Relaxed structures from a DFT study of P on N's site in AlN (P63mc)

They can include metastable forms and reference structures, such as a clean host or a free molecule. Learned potentials proposed many of the starting structures, and made any amorphous part.

A periodic cell (Al150N149P, charge +2), relaxed in r2SCAN:
300
Lattice="15.5355 0 0 -7.7677 13.4541 0 0 0 14.9367" pbc="T T T"
Al 9.316 1.784 0.003
Al 12.42 1.79 0.003
Al 7.763 4.464 0.014
Al 10.866 4.478 0.01
Al -3.129 7.173 0.005
Al 9.304 7.17 0.031
Al -4.676 9.858 0.011
Al 4.639 9.875 0.014
Al 7.753 9.856 0.031
Al -6.228 12.541 0.005
Al 3.095 12.559 0.003
Al 6.203 12.555 0.01
Al 4.535 6.207 1.646
N 4.638 4.371 1.756
N 2.996 7.214 1.756
N -0.007 1.789 1.896
N 3.091 1.768 1.886
N 6.211 1.774 1.885
N 9.313 1.792 1.902
N 12.423 1.792 1.9
N -1.562 4.483 1.896
N 1.55 4.484 1.877
N 7.745 4.492 1.914
N 10.86 4.483 1.909
N -3.137 7.173 1.902
N -0.031 7.176 1.886
N 9.246 7.158 1.932
N 4.655 9.844 1.914
N 7.714 9.812 1.932
N -4.69 9.851 1.912
N -1.572 9.863 1.896
N 1.533 9.875 1.885
N -6.232 12.534 1.902
N -3.12 12.545 1.896
N 6.205 12.547 1.909
N -0.01 12.552 1.893
N 3.101 12.553 1.902
Al 1.538 0.88 2.485
Al 4.653 0.882 2.48
Al 7.767 0.885 2.488
Al 10.872 0.897 2.491
Al 13.975 0.895 2.491
Al -0.009 3.584 2.481
Al 3.088 3.56 2.458
Al 6.207 3.559 2.47
Al 9.317 3.579 2.503
Al 12.423 3.585 2.491
Al -1.577 6.276 2.485
Al 1.519 6.278 2.458
Al 10.855 6.273 2.501
N 5.952 7.025 2.503
Al -3.122 8.967 2.492
Al -0.018 8.972 2.48
Al 3.077 8.98 2.47
Al 9.299 8.958 2.525
Al 7.752 11.647 2.501
Al -4.671 11.65 2.492
Al -1.562 11.657 2.486
Al 1.542 11.667 2.488
Al 4.65 11.662 2.503
Al 7.752 6.23 2.625
Al 6.164 8.982 2.625
P 4.916 6.427 4.023
N 1.557 0.904 4.383
N 4.667 0.893 4.383
N 7.786 0.882 4.385
N 10.883 0.903 4.389
N 13.987 0.907 4.389
N 6.284 3.521 4.374
N 0.017 3.599 4.38
N 3.121 3.572 4.363
N 9.336 3.587 4.402
N 12.439 3.589 4.389
N -1.547 6.279 4.383
N 1.546 6.3 4.363
N 10.917 6.278 4.398
N -3.103 8.972 4.392
N -0.001 8.979 4.383
N 9.335 8.978 4.429
N 3.083 9.065 4.374
N -4.657 11.665 4.392
N -1.552 11.662 4.386
N 1.548 11.685 4.385
N 4.666 11.675 4.402
N 7.787 11.698 4.398
N 7.9 6.281 4.499
N 6.281 9.085 4.499
Al 6.242 1.747 4.978
Al 0.005 1.803 4.973
Al 3.107 1.776 4.97
Al 9.331 1.789 4.98
Al 12.434 1.798 4.979
Al 4.726 4.306 4.965
Al -1.544 4.486 4.973
Al 1.571 4.496 4.962
Al 7.801 4.473 5.028
Al 10.893 4.483 4.986
Al -3.082 7.181 4.984
Al -0.016 7.186 4.97
Al 9.425 7.189 5.038
Al 2.984 7.323 4.965
Al -4.64 9.879 4.993
Al -1.555 9.873 4.977
Al 1.526 9.916 4.978
Al 4.666 9.903 5.028
Al 7.83 9.951 5.038
Al -6.198 12.578 4.984
Al -3.103 12.554 4.977
Al -0.001 12.558 4.98
Al 3.107 12.57 4.98
Al 6.221 12.576 4.986
Al 6.537 7.363 5.192
N 4.683 4.506 6.85
N 3.136 7.186 6.85
N 0.007 1.801 6.872
N 3.118 1.805 6.869
N 6.221 1.796 6.879
N 9.326 1.795 6.88
N 12.434 1.798 6.879
N -1.545 4.489 6.872
N 1.569 4.495 6.863
N 7.781 4.49 6.925
N 10.885 4.489 6.886
N -3.091 7.181 6.883
N 0.014 7.181 6.869
N 9.352 7.187 6.935
N -4.647 9.875 6.891
N -1.549 9.871 6.875
N 1.558 9.873 6.879
N 4.671 9.876 6.925
N 7.792 9.889 6.935
N -6.202 12.57 6.883
N -3.102 12.561 6.875
N 0.001 12.559 6.879
N 3.11 12.563 6.88
N 6.223 12.566 6.886
N 6.279 7.214 7.012
Al 1.559 0.908 7.464
Al 4.666 0.896 7.462
Al 7.777 0.895 7.469
Al 10.881 0.902 7.469
Al 13.988 0.908 7.469
Al 0.006 3.592 7.454
Al 3.113 3.595 7.454
Al 6.231 3.582 7.48
Al 9.344 3.58 7.479
Al 12.44 3.589 7.469
Al -1.542 6.279 7.464
Al 1.562 6.282 7.454
Al 4.691 6.297 7.473
Al 10.907 6.276 7.491
Al -3.097 8.974 7.475
Al 0 8.976 7.462
Al 3.109 8.989 7.48
Al 9.348 8.986 7.505
Al -4.652 11.669 7.475
Al -1.551 11.663 7.467
Al 1.556 11.671 7.469
Al 4.664 11.686 7.479
Al 7.78 11.691 7.491
Al 7.82 6.273 7.55
Al 6.234 9.019 7.55
N 1.553 0.9 9.361
N 4.66 0.894 9.359
N 7.771 0.897 9.366
N 10.878 0.9 9.368
N 13.983 0.901 9.369
N 0.001 3.589 9.353
N 3.114 3.592 9.356
N 6.21 3.586 9.378
N 9.332 3.584 9.374
N 12.432 3.588 9.369
N -1.552 6.278 9.361
N 1.559 6.284 9.356
N 4.668 6.284 9.405
N 10.885 6.275 9.385
N -3.107 8.969 9.374
N -0.004 8.973 9.359
N 3.103 8.969 9.378
N 9.329 8.975 9.396
N -4.661 11.662 9.374
N -1.555 11.661 9.366
N 1.555 11.665 9.366
N 4.661 11.674 9.374
N 7.768 11.673 9.384
N 7.773 6.281 9.453
N 6.218 8.975 9.453
Al 3.107 1.784 9.939
Al 6.213 1.777 9.948
Al 1.546 4.482 9.931
Al -0.009 7.182 9.939
Al 1.538 9.876 9.948
Al -0.001 1.796 9.951
Al 9.326 1.788 9.959
Al 12.43 1.796 9.958
Al -1.553 4.484 9.951
Al 4.658 4.471 9.956
Al 7.781 4.46 9.958
Al 10.884 4.481 9.968
Al -3.099 7.177 9.963
Al 3.093 7.182 9.956
Al 6.216 7.178 10.001
Al 9.352 7.186 9.976
Al -4.65 9.873 9.972
Al -1.557 9.869 9.956
Al 4.645 9.892 9.958
Al 7.791 9.889 9.976
Al -6.21 12.565 9.963
Al -3.107 12.555 9.956
Al -0.003 12.557 9.953
Al 3.103 12.566 9.959
Al 6.214 12.569 9.968
N 3.098 1.772 11.835
N 6.208 1.774 11.843
N 1.537 4.476 11.827
N 7.775 4.454 11.849
N -0.024 7.18 11.835
N 1.533 9.873 11.843
N 4.636 9.889 11.849
N -0.006 1.789 11.852
N 9.318 1.786 11.859
N 12.424 1.792 11.859
N -1.562 4.483 11.852
N 4.647 4.461 11.876
N 10.87 4.483 11.869
N -3.115 7.176 11.862
N 3.078 7.177 11.876
N 9.335 7.181 11.868
N -4.666 9.864 11.87
N -1.565 9.866 11.855
N 7.778 9.877 11.868
N -3.114 12.549 11.855
N -6.218 12.552 11.862
N -0.009 12.553 11.851
N 3.097 12.56 11.859
N 6.209 12.555 11.869
N 6.188 7.161 12.06
Al 1.541 0.887 12.441
Al 4.652 0.883 12.436
Al 7.766 0.885 12.441
Al 3.062 3.548 12.406
Al -0.019 3.578 12.436
Al 6.23 3.551 12.418
Al 4.565 6.225 12.412
Al 7.848 6.219 12.405
Al -1.569 6.275 12.441
Al 1.496 6.261 12.406
Al -0.018 8.971 12.436
Al 3.082 9.004 12.418
Al 6.201 9.07 12.405
Al -1.561 11.657 12.444
Al 1.541 11.667 12.441
Al 10.872 0.896 12.451
Al 13.975 0.898 12.45
Al 9.333 3.565 12.457
Al 12.425 3.583 12.45
Al 10.885 6.274 12.463
Al -3.113 8.969 12.453
Al 9.325 8.973 12.467
Al -4.665 11.657 12.453
Al 4.646 11.683 12.457
Al 7.768 11.673 12.463
N 1.531 0.875 14.34
N 4.649 0.888 14.337
N 7.768 0.885 14.339
N 10.869 0.895 14.349
N 13.97 0.889 14.349
N 3.053 3.543 14.292
N 6.239 3.55 14.305
N -0.022 3.576 14.336
N 12.414 3.584 14.349
N 7.776 6.248 14.327
N -1.585 6.272 14.34
N 1.487 6.256 14.292
Al 6.22 7.18 14.269
N -0.015 8.966 14.337
N 3.086 9.012 14.305
N 6.191 8.994 14.327
N -1.564 11.656 14.343
N 1.543 11.668 14.339
N 9.312 3.582 14.356
N 10.849 6.276 14.365
N -3.125 8.965 14.352
N 9.296 8.956 14.368
N -4.674 11.649 14.352
N 7.752 11.641 14.365
N 4.65 11.656 14.356
N 4.612 6.251 14.484
Al 4.644 4.309 14.819
Al 2.945 7.25 14.819
Al -0.015 1.784 14.934
Al 3.08 1.754 14.926
Al 6.217 1.755 14.927
Al -1.571 4.479 14.933
Al 1.523 4.468 14.912
Al -0.049 7.174 14.926
Al -1.572 9.865 14.934
Al 1.52 9.89 14.927
Al -3.119 12.544 14.934
Al -0.011 12.552 14.933

A periodic cell (Al150N149P, charge +1, net moment 1 μB), relaxed in r2SCAN:
300
Lattice="15.5355 0 0 -7.7677 13.4541 0 0 0 14.9367" pbc="T T T"
Al -0.004 1.792 0.001
Al 9.323 1.792 0.001
Al 12.428 1.794 0
Al -1.558 4.483 0.001
Al 10.877 4.483 0.001
Al -4.658 9.868 -0.001
Al -1.557 9.868 -0.001
Al -3.108 12.554 -0.001
Al 3.106 12.561 0.001
Al 6.214 12.561 0.001
N 4.66 4.431 1.839
N 3.061 7.202 1.839
N 6.26 7.202 1.839
N -0.001 1.794 1.901
N 3.105 1.783 1.894
N 6.215 1.783 1.894
N 9.321 1.794 1.901
N 12.428 1.794 1.899
N -1.554 4.485 1.901
N 1.557 4.487 1.903
N 7.763 4.487 1.903
N 10.874 4.485 1.901
N -3.108 7.179 1.895
N -0.011 7.179 1.895
N 9.331 7.179 1.894
N -4.659 9.868 1.899
N -1.557 9.868 1.899
N 1.545 9.873 1.894
N 4.66 9.861 1.903
N 7.775 9.873 1.894
N -6.212 12.556 1.895
N -3.108 12.554 1.899
N -0.003 12.556 1.895
N 3.107 12.557 1.901
N 6.213 12.557 1.901
Al 4.66 6.278 1.968
Al 1.548 0.89 2.485
Al 4.66 0.889 2.487
Al 7.772 0.89 2.485
Al 10.876 0.898 2.49
Al 13.979 0.898 2.49
Al -0.004 3.586 2.492
Al 3.096 3.568 2.487
Al 6.224 3.568 2.487
Al 9.324 3.586 2.492
Al 12.428 3.586 2.49
Al -1.563 6.278 2.485
Al 1.531 6.28 2.487
Al 7.789 6.28 2.487
Al 10.883 6.278 2.485
Al -3.108 8.97 2.487
Al -0.007 8.973 2.487
Al 3.095 8.988 2.487
Al 6.225 8.988 2.487
Al 9.327 8.973 2.487
Al -4.661 11.66 2.487
Al -1.555 11.66 2.487
Al 1.549 11.668 2.485
Al 4.66 11.664 2.492
Al 7.771 11.668 2.485
N 1.535 0.878 4.385
N 4.66 0.884 4.394
N 7.785 0.878 4.385
N 10.878 0.899 4.389
N 13.978 0.899 4.389
N 3.067 3.507 4.388
N 6.253 3.507 4.388
N -0.004 3.586 4.392
N 9.323 3.586 4.392
N 12.428 3.584 4.389
N -1.58 6.273 4.385
N 1.463 6.285 4.388
P 4.66 6.279 4.357
N 7.857 6.285 4.388
N 10.9 6.273 4.385
N -3.108 8.97 4.39
N -0.012 8.976 4.394
N 3.056 9.044 4.388
N 6.264 9.044 4.388
N 9.332 8.976 4.394
N -4.661 11.66 4.39
N -1.554 11.66 4.39
N 1.545 11.685 4.385
N 4.66 11.664 4.392
N 7.775 11.685 4.385
Al 3.078 1.733 4.985
Al 6.242 1.733 4.985
Al -0.006 1.791 4.978
Al 9.326 1.791 4.978
Al 12.428 1.794 4.979
Al -1.56 4.482 4.978
Al 1.547 4.481 4.985
Al 7.773 4.481 4.985
Al 10.879 4.482 4.978
Al -3.108 7.178 4.982
Al -0.068 7.182 4.985
Al 9.388 7.182 4.985
Al -4.652 9.872 4.982
Al -1.564 9.872 4.982
Al 1.514 9.921 4.985
Al 4.66 9.873 4.985
Al 7.806 9.921 4.985
Al -3.108 12.546 4.982
Al -6.213 12.556 4.982
Al -0.003 12.556 4.982
Al 3.107 12.563 4.978
Al 6.213 12.563 4.978
Al 4.66 4.18 5.059
Al 2.842 7.328 5.059
Al 6.478 7.328 5.059
N 0 1.792 6.879
N 3.103 1.784 6.886
N 6.217 1.784 6.886
N 9.32 1.792 6.879
N 12.428 1.794 6.879
N 4.66 4.447 6.921
N -1.555 4.486 6.879
N 1.554 4.486 6.887
N 7.766 4.486 6.887
N 10.875 4.486 6.879
N -3.108 7.178 6.882
N -0.011 7.178 6.886
N 3.073 7.195 6.921
N 6.247 7.195 6.921
N 9.331 7.178 6.886
N -4.658 9.868 6.881
N -1.557 9.868 6.881
N 1.546 9.874 6.886
N 4.66 9.865 6.887
N 7.774 9.874 6.886
N -6.213 12.556 6.882
N -3.108 12.554 6.881
N -0.003 12.556 6.882
N 3.105 12.558 6.879
N 6.215 12.558 6.879
Al 1.546 0.891 7.476
Al 4.66 0.889 7.476
Al 7.774 0.891 7.476
Al 10.876 0.898 7.469
Al 13.98 0.898 7.469
Al -0.008 3.584 7.469
Al 3.085 3.569 7.5
Al 6.235 3.569 7.499
Al 9.327 3.584 7.469
Al 12.428 3.586 7.469
Al -1.563 6.276 7.476
Al 1.526 6.27 7.5
Al 4.66 6.279 7.452
Al 7.794 6.27 7.5
Al 10.883 6.276 7.476
Al -3.108 8.971 7.473
Al -0.008 8.974 7.476
Al 3.101 8.997 7.5
Al 6.219 8.997 7.5
Al 9.328 8.974 7.476
Al -4.66 11.66 7.473
Al -1.555 11.66 7.473
Al 1.551 11.669 7.476
Al 4.66 11.668 7.469
Al 7.769 11.669 7.476
N 1.551 0.896 9.372
N 4.66 0.895 9.372
N 7.769 0.896 9.372
N 10.875 0.897 9.369
N 13.981 0.897 9.369
N -0.003 3.586 9.368
N 3.103 3.585 9.39
N 6.217 3.585 9.39
N 9.323 3.586 9.368
N 12.428 3.587 9.369
N -1.556 6.277 9.372
N 1.549 6.277 9.39
N 4.66 6.279 9.362
N 7.771 6.277 9.39
N 10.876 6.277 9.372
N -3.108 8.969 9.371
N -0.003 8.971 9.372
N 3.105 8.974 9.39
N 6.214 8.974 9.39
N 9.322 8.971 9.372
N -4.662 11.66 9.371
N -1.554 11.66 9.371
N 1.553 11.663 9.372
N 4.66 11.663 9.368
N 7.767 11.663 9.372
Al -0.004 1.793 9.96
Al 3.105 1.784 9.964
Al 6.215 1.784 9.964
Al 9.324 1.793 9.96
Al 12.428 1.794 9.959
Al -1.557 4.483 9.96
Al 1.543 4.479 9.966
Al 4.66 4.486 9.966
Al 7.777 4.479 9.966
Al 10.877 4.483 9.96
Al -3.108 7.177 9.962
Al -0.01 7.18 9.964
Al 3.108 7.175 9.966
Al 6.212 7.175 9.966
Al 9.33 7.18 9.964
Al -4.659 9.868 9.961
Al -1.557 9.868 9.961
Al 1.545 9.873 9.964
Al 4.66 9.878 9.966
Al 7.775 9.873 9.964
Al -6.214 12.557 9.962
Al -3.108 12.554 9.961
Al -0.002 12.557 9.962
Al 3.107 12.56 9.96
Al 6.213 12.56 9.96
N -0.002 1.793 11.859
N 3.106 1.787 11.858
N 6.214 1.787 11.858
N 9.322 1.793 11.859
N 12.428 1.794 11.858
N -1.555 4.484 11.859
N 1.546 4.481 11.859
N 4.66 4.489 11.879
N 7.774 4.481 11.859
N 10.875 4.484 11.859
N -3.108 7.177 11.859
N -0.007 7.179 11.858
N 3.111 7.173 11.879
N 6.209 7.173 11.879
N 9.327 7.179 11.858
N -4.66 9.867 11.859
N -1.556 9.867 11.859
N 1.547 9.87 11.858
N 4.66 9.874 11.859
N 7.773 9.87 11.858
N -6.214 12.557 11.859
N -3.108 12.555 11.859
N -0.002 12.557 11.859
N 3.107 12.558 11.859
N 6.213 12.558 11.859
Al 1.549 0.894 12.447
Al 4.66 0.892 12.448
Al 7.771 0.894 12.447
Al 10.875 0.898 12.449
Al 13.98 0.898 12.449
Al 3.095 3.577 12.434
Al 6.225 3.577 12.433
Al 12.428 3.586 12.449
Al -1.559 6.277 12.447
Al 1.538 6.274 12.434
Al 7.782 6.274 12.434
Al 10.879 6.277 12.447
Al -3.108 8.97 12.448
Al -0.005 8.972 12.448
Al 3.103 8.985 12.434
Al 6.217 8.985 12.434
Al 9.325 8.972 12.448
Al -4.661 11.66 12.448
Al -1.555 11.66 12.448
Al 1.552 11.665 12.447
Al 7.768 11.665 12.447
Al -0.008 3.584 12.451
Al 9.327 3.584 12.451
Al 4.66 6.279 12.466
Al 4.66 11.668 12.451
N 1.548 0.894 14.346
N 4.66 0.895 14.346
N 7.772 0.894 14.346
N 10.875 0.898 14.348
N 13.98 0.898 14.348
N 3.089 3.573 14.33
N 6.23 3.573 14.33
N 12.428 3.587 14.348
N -1.559 6.276 14.346
N 1.532 6.271 14.33
N 7.788 6.271 14.33
N 10.879 6.276 14.346
N -3.108 8.97 14.346
N -0.002 8.97 14.346
N 3.102 8.991 14.33
N 6.218 8.991 14.33
N 9.322 8.97 14.346
N -4.661 11.66 14.346
N -1.555 11.66 14.346
N 1.553 11.666 14.346
N 7.767 11.666 14.346
N -0.004 3.586 14.35
N 9.324 3.586 14.35
N 4.66 6.279 14.43
N 4.66 11.664 14.35
Al 3.101 1.779 14.933
Al 6.219 1.779 14.933
Al 4.66 4.416 14.869
Al 1.545 4.48 14.934
Al 7.775 4.48 14.934
Al -3.108 7.177 14.934
Al -0.017 7.178 14.933
Al 3.047 7.21 14.869
Al 6.273 7.21 14.869
Al 9.337 7.178 14.933
Al 1.543 9.879 14.933
Al 4.66 9.875 14.934
Al 7.777 9.879 14.933
Al -6.214 12.556 14.934
Al -0.002 12.556 14.934

A periodic cell (Al150N149P), relaxed in r2SCAN:
300
Lattice="15.5355 0 0 -7.7677 13.4541 0 0 0 14.9367" pbc="T T T"
Al -0.002 1.794 0.003
Al 9.321 1.794 0.003
Al 12.427 1.794 0.002
Al -1.556 4.484 0.003
Al 10.874 4.484 0.003
Al -3.108 7.176 0
Al -4.661 9.867 0.001
Al -1.556 9.867 0.001
Al -6.215 12.557 0
Al -3.108 12.556 0.001
Al -0.002 12.557 0
Al 3.106 12.558 0.003
Al 6.213 12.558 0.003
N 4.659 4.431 1.805
N 3.059 7.203 1.805
N 6.26 7.203 1.805
N -0.002 1.795 1.902
N 3.104 1.786 1.894
N 6.215 1.786 1.894
N 9.32 1.795 1.902
N 12.427 1.794 1.901
N -1.554 4.484 1.902
N 1.559 4.489 1.901
N 7.759 4.489 1.901
N 10.873 4.484 1.902
N -3.108 7.178 1.897
N -0.01 7.178 1.894
N 9.328 7.178 1.894
N -4.66 9.868 1.9
N -1.557 9.868 1.9
N 1.546 9.872 1.894
N 4.659 9.858 1.901
N 7.773 9.872 1.894
N -6.214 12.556 1.897
N -3.108 12.555 1.9
N -0.003 12.556 1.897
N 3.107 12.557 1.902
N 6.212 12.557 1.902
Al 4.659 6.279 2.145
Al 1.551 0.894 2.486
Al 4.659 0.894 2.486
Al 7.768 0.894 2.486
Al 10.874 0.898 2.491
Al 13.98 0.898 2.491
Al 0.003 3.59 2.493
Al 3.113 3.582 2.483
Al 6.205 3.582 2.483
Al 9.316 3.59 2.493
Al 12.427 3.587 2.491
Al -1.559 6.279 2.486
Al 1.551 6.289 2.483
Al 7.768 6.289 2.483
Al 10.877 6.279 2.486
Al -3.108 8.97 2.488
Al -0.004 8.971 2.486
Al 3.097 8.966 2.483
Al 6.222 8.966 2.483
Al 9.323 8.971 2.486
Al -4.662 11.66 2.488
Al -1.555 11.66 2.488
Al 1.55 11.664 2.486
Al 4.659 11.656 2.493
Al 7.768 11.663 2.486
N 1.537 0.878 4.386
N 4.659 0.882 4.393
N 7.782 0.878 4.386
N 10.876 0.899 4.39
N 13.978 0.899 4.39
N 3.073 3.51 4.39
N 6.246 3.51 4.39
N -0.002 3.588 4.393
N 9.32 3.588 4.393
N 12.427 3.585 4.39
N -1.579 6.275 4.386
N 1.469 6.289 4.39
P 4.659 6.279 4.362
N 7.85 6.289 4.39
N 10.898 6.275 4.386
N -3.108 8.97 4.39
N -0.015 8.977 4.393
N 3.055 9.037 4.39
N 6.264 9.037 4.39
N 9.333 8.977 4.393
N -4.662 11.66 4.39
N -1.555 11.66 4.39
N 1.544 11.683 4.386
N 4.659 11.661 4.393
N 7.775 11.683 4.386
Al 3.082 1.742 4.984
Al 6.237 1.742 4.984
Al -0.004 1.793 4.977
Al 9.323 1.793 4.977
Al 12.427 1.794 4.979
Al -1.557 4.483 4.977
Al 1.557 4.487 4.982
Al 7.762 4.487 4.982
Al 10.876 4.483 4.977
Al -3.108 7.178 4.982
Al -0.059 7.181 4.984
Al 9.377 7.181 4.984
Al -4.654 9.871 4.982
Al -1.563 9.871 4.982
Al 1.519 9.913 4.984
Al 4.659 9.861 4.982
Al 7.8 9.913 4.984
Al -3.108 12.548 4.982
Al -6.214 12.556 4.982
Al -0.003 12.556 4.982
Al 3.106 12.56 4.977
Al 6.212 12.56 4.977
Al 4.659 4.22 5.082
Al 2.876 7.308 5.082
Al 6.443 7.308 5.082
N -0.002 1.792 6.879
N 3.101 1.779 6.886
N 6.218 1.779 6.886
N 9.32 1.792 6.879
N 12.427 1.794 6.88
N -1.557 4.486 6.879
N 1.554 4.486 6.888
N 7.765 4.486 6.888
N 10.875 4.486 6.879
N -3.108 7.178 6.882
N -0.017 7.179 6.886
N 9.335 7.179 6.886
N -4.658 9.869 6.882
N -1.559 9.869 6.882
N 1.542 9.879 6.886
N 4.659 9.864 6.888
N 7.777 9.879 6.886
N -6.213 12.556 6.882
N -3.108 12.553 6.882
N -0.004 12.556 6.882
N 3.104 12.559 6.879
N 6.214 12.559 6.879
N 4.659 4.423 6.952
N 3.052 7.207 6.952
N 6.266 7.207 6.952
Al 4.659 6.279 7.415
Al 1.546 0.891 7.475
Al 4.659 0.89 7.474
Al 7.772 0.891 7.475
Al 10.875 0.898 7.469
Al 13.979 0.898 7.469
Al -0.005 3.586 7.466
Al 3.087 3.566 7.504
Al 6.232 3.566 7.504
Al 9.324 3.586 7.466
Al 12.427 3.587 7.469
Al -1.563 6.277 7.475
Al 1.524 6.273 7.504
Al 7.795 6.273 7.504
Al 10.882 6.277 7.475
Al -3.108 8.97 7.473
Al -0.008 8.973 7.474
Al 3.096 8.997 7.504
Al 6.222 8.997 7.504
Al 9.326 8.973 7.474
Al -4.661 11.66 7.473
Al -1.556 11.66 7.473
Al 1.55 11.669 7.475
Al 4.659 11.665 7.466
Al 7.769 11.669 7.475
N 4.659 6.279 9.345
N 1.548 0.894 9.372
N 4.659 0.894 9.372
N 7.77 0.894 9.372
N 10.875 0.898 9.369
N 13.98 0.898 9.369
N -0.007 3.584 9.367
N 3.095 3.579 9.392
N 6.224 3.579 9.392
N 9.326 3.584 9.367
N 12.427 3.587 9.369
N -1.559 6.277 9.372
N 1.539 6.274 9.392
N 7.779 6.274 9.392
N 10.878 6.277 9.372
N -3.108 8.969 9.372
N -0.004 8.971 9.372
N 3.104 8.984 9.392
N 6.215 8.983 9.392
N 9.323 8.971 9.372
N -4.662 11.661 9.372
N -1.555 11.661 9.372
N 1.552 11.665 9.372
N 4.659 11.667 9.367
N 7.767 11.665 9.372
Al 4.659 4.487 9.946
Al 3.108 7.175 9.946
Al 6.211 7.175 9.946
Al -0.004 1.793 9.96
Al 3.104 1.784 9.965
Al 6.215 1.784 9.965
Al 9.323 1.793 9.96
Al 12.427 1.794 9.959
Al -1.557 4.483 9.96
Al 1.541 4.478 9.966
Al 7.778 4.478 9.966
Al 10.876 4.483 9.96
Al -3.108 7.176 9.963
Al -0.011 7.179 9.965
Al 9.33 7.179 9.965
Al -4.66 9.868 9.962
Al -1.557 9.868 9.962
Al 1.545 9.873 9.965
Al 4.659 9.88 9.966
Al 7.774 9.873 9.965
Al -6.215 12.557 9.963
Al -3.108 12.555 9.962
Al -0.002 12.557 9.963
Al 3.106 12.56 9.96
Al 6.212 12.56 9.96
N -0.003 1.793 11.86
N 3.105 1.784 11.858
N 6.213 1.784 11.858
N 9.321 1.793 11.86
N 12.427 1.794 11.859
N -1.556 4.484 11.86
N 1.543 4.48 11.855
N 4.659 4.484 11.854
N 7.776 4.48 11.855
N 10.875 4.484 11.86
N -3.108 7.176 11.86
N -0.01 7.18 11.858
N 3.105 7.176 11.854
N 6.213 7.176 11.854
N 9.329 7.18 11.858
N -4.66 9.868 11.859
N -1.557 9.868 11.859
N 1.544 9.872 11.858
N 4.659 9.877 11.855
N 7.775 9.872 11.858
N -6.215 12.557 11.86
N -3.108 12.555 11.859
N -0.002 12.557 11.86
N 3.106 12.559 11.86
N 6.213 12.559 11.86
Al 1.55 0.895 12.45
Al 4.659 0.893 12.449
Al 7.769 0.895 12.45
Al 3.098 3.581 12.427
Al 6.221 3.581 12.427
Al -1.558 6.278 12.45
Al 1.542 6.275 12.427
Al 4.659 6.279 12.437
Al 7.776 6.275 12.427
Al 10.876 6.278 12.45
Al -3.108 8.97 12.449
Al -0.005 8.972 12.449
Al 3.104 8.98 12.427
Al 6.215 8.98 12.427
Al 9.323 8.972 12.449
Al -4.662 11.66 12.449
Al -1.555 11.66 12.449
Al 1.552 11.663 12.45
Al 7.767 11.663 12.45
Al 10.874 0.897 12.45
Al 13.98 0.897 12.45
Al -0.006 3.585 12.452
Al 9.324 3.585 12.452
Al 12.427 3.587 12.45
Al 4.659 11.665 12.452
N 1.549 0.895 14.347
N 4.659 0.895 14.346
N 7.77 0.895 14.347
N 10.874 0.898 14.35
N 13.98 0.898 14.35
N 3.09 3.575 14.319
N 6.229 3.576 14.319
N 12.427 3.587 14.35
N -1.559 6.277 14.347
N 1.534 6.271 14.319
N 7.785 6.271 14.319
N 10.877 6.277 14.347
N -3.108 8.97 14.348
N -0.003 8.971 14.346
N 3.103 8.989 14.319
N 6.216 8.989 14.319
N 9.322 8.97 14.346
N -4.662 11.66 14.348
N -1.555 11.66 14.348
N 1.552 11.665 14.347
N 7.767 11.665 14.347
N -0.004 3.586 14.351
N 9.323 3.586 14.351
N 4.659 6.279 14.353
N 4.659 11.664 14.351
Al 3.103 1.789 14.932
Al 6.216 1.789 14.932
Al 4.659 4.444 14.868
Al 1.552 4.485 14.93
Al 7.766 4.485 14.93
Al -0.007 7.175 14.932
Al 3.07 7.196 14.868
Al 6.249 7.196 14.868
Al 9.326 7.175 14.932
Al 1.55 9.871 14.932
Al 4.659 9.867 14.93
Al 7.769 9.871 14.932
